Relaxed surfaces of BeO4Li6 (C2/c)

Miller indices refer to the conventional cell with roughly a = 9.8 Å, b = 4.5 Å, c = 8.7 Å, beta = 116.4°. A slab's termination, or an adsorbate's site, needn't be the most stable one. Unless it was free, the lattice is the bulk crystal's, which may come from another functional.

A (31-2) slab (10 Be, 60 Li and 40 O atoms), relaxed in r2SCAN:
110
Lattice="8.1941 0 0 -1.2845 8.2548 0 0 0 25.921" pbc="T T F"
Li 6.056 1.553 7.013
Li 0.87 2.474 7.047
Li 6.558 4.717 7.152
Li 3.066 0.513 7.283
Li -1.15 7.444 7.264
Li 1.627 5.537 7.428
Li 4.246 6.477 7.53
Be 3.687 3.528 7.629
O 4.768 4.622 7.652
O -0.267 5.825 7.704
O 7.359 2.602 7.783
O 2.127 3.74 7.794
O 5.442 8.222 7.795
O 1.232 0.776 7.905
O 4.187 1.994 7.872
O 2.51 7.131 8.089
Li 4.962 0.275 8.469
Be 7.832 1.129 8.461
Li 0.039 4.055 8.55
Li 0.694 7.302 8.466
Li 2.358 2.14 8.676
Li 5.734 3.098 8.654
Li 4.757 5.042 9.538
Li -0.55 5.947 9.579
Li 5.467 7.681 9.592
Li 1.969 4.194 9.711
Be 2.521 7.047 9.831
Li 1.515 0.7 10.034
Li 4.108 1.748 10.049
O 7.861 0.943 10.164
O 0.877 7.285 10.335
O 3.632 8.234 10.296
O 5.47 3.334 10.467
O 0.003 4.377 10.487
O 2.99 5.546 10.503
O 6.024 6.031 10.473
O 2.433 2.373 10.586
Li 6.192 1.482 10.744
Li 0.538 2.638 10.825
Li 3.68 3.794 11.033
Be 6.59 4.56 11.045
Li 1.18 5.72 11.16
Li 6.929 7.416 11.244
Li 4.389 6.602 11.266
Li 4.694 0.244 12.135
Li 7.837 1.168 12.19
Li 0.798 7.673 12.213
Be 2.474 2.298 12.337
Li 5.398 3.05 12.269
Li 0.294 4.231 12.51
Li 2.837 5.275 12.589
O 0.858 2.49 12.833
O 3.596 3.475 12.832
O 6.62 4.432 12.771
O 6.078 1.299 12.873
O 3.005 0.802 13.047
O 4.202 6.881 13.089
O 6.94 7.866 13.088
O 1.178 5.924 13.15
Li 4.961 5.081 13.332
Li -0.69 6.125 13.411
Be 5.324 8.058 13.584
Li 1.245 0.934 13.731
Li 7 2.683 13.708
Li 2.4 7.306 13.652
Li 4.389 1.857 13.786
Li 0.869 2.94 14.677
Li 3.409 3.754 14.655
Li 6.618 4.636 14.76
Be 1.208 5.796 14.876
Li 4.118 6.562 14.888
Li -0.934 7.718 15.096
Li 2.89 0.619 15.177
O 5.365 7.983 15.335
O 1.774 4.325 15.448
O 4.808 4.81 15.418
O -0.399 5.979 15.434
O 2.328 7.022 15.454
O 4.166 2.122 15.625
O 6.921 3.071 15.586
O 1.221 1.158 15.756
Li 4.975 0.353 15.872
Li 7.568 1.402 15.887
Be 5.277 3.309 16.09
Li 5.829 6.162 16.21
Li 2.331 2.675 16.329
Li 0.154 4.409 16.342
Li 3.041 5.314 16.383
Li 5.44 8.216 17.245
Li 2.064 7.258 17.267
Li -0.436 6.301 17.371
Be 1.25 0.972 17.46
Li 4.12 1.826 17.452
Li 7.104 3.054 17.455
O 5.288 3.225 17.832
O 4.895 0.107 18.049
O 7.85 1.325 18.016
O 2.356 2.134 18.126
O 5.671 6.616 18.127
O 0.439 7.754 18.138
O -0.129 4.531 18.217
O 3.03 5.734 18.269
Be 4.111 6.828 18.292
Li 3.552 3.879 18.391
Li 6.171 4.819 18.493
Li 6.017 1.588 18.638
Li 0.754 2.912 18.657
Li 1.24 5.639 18.769
Li 3.026 0.549 18.908
Li 6.928 7.882 18.874
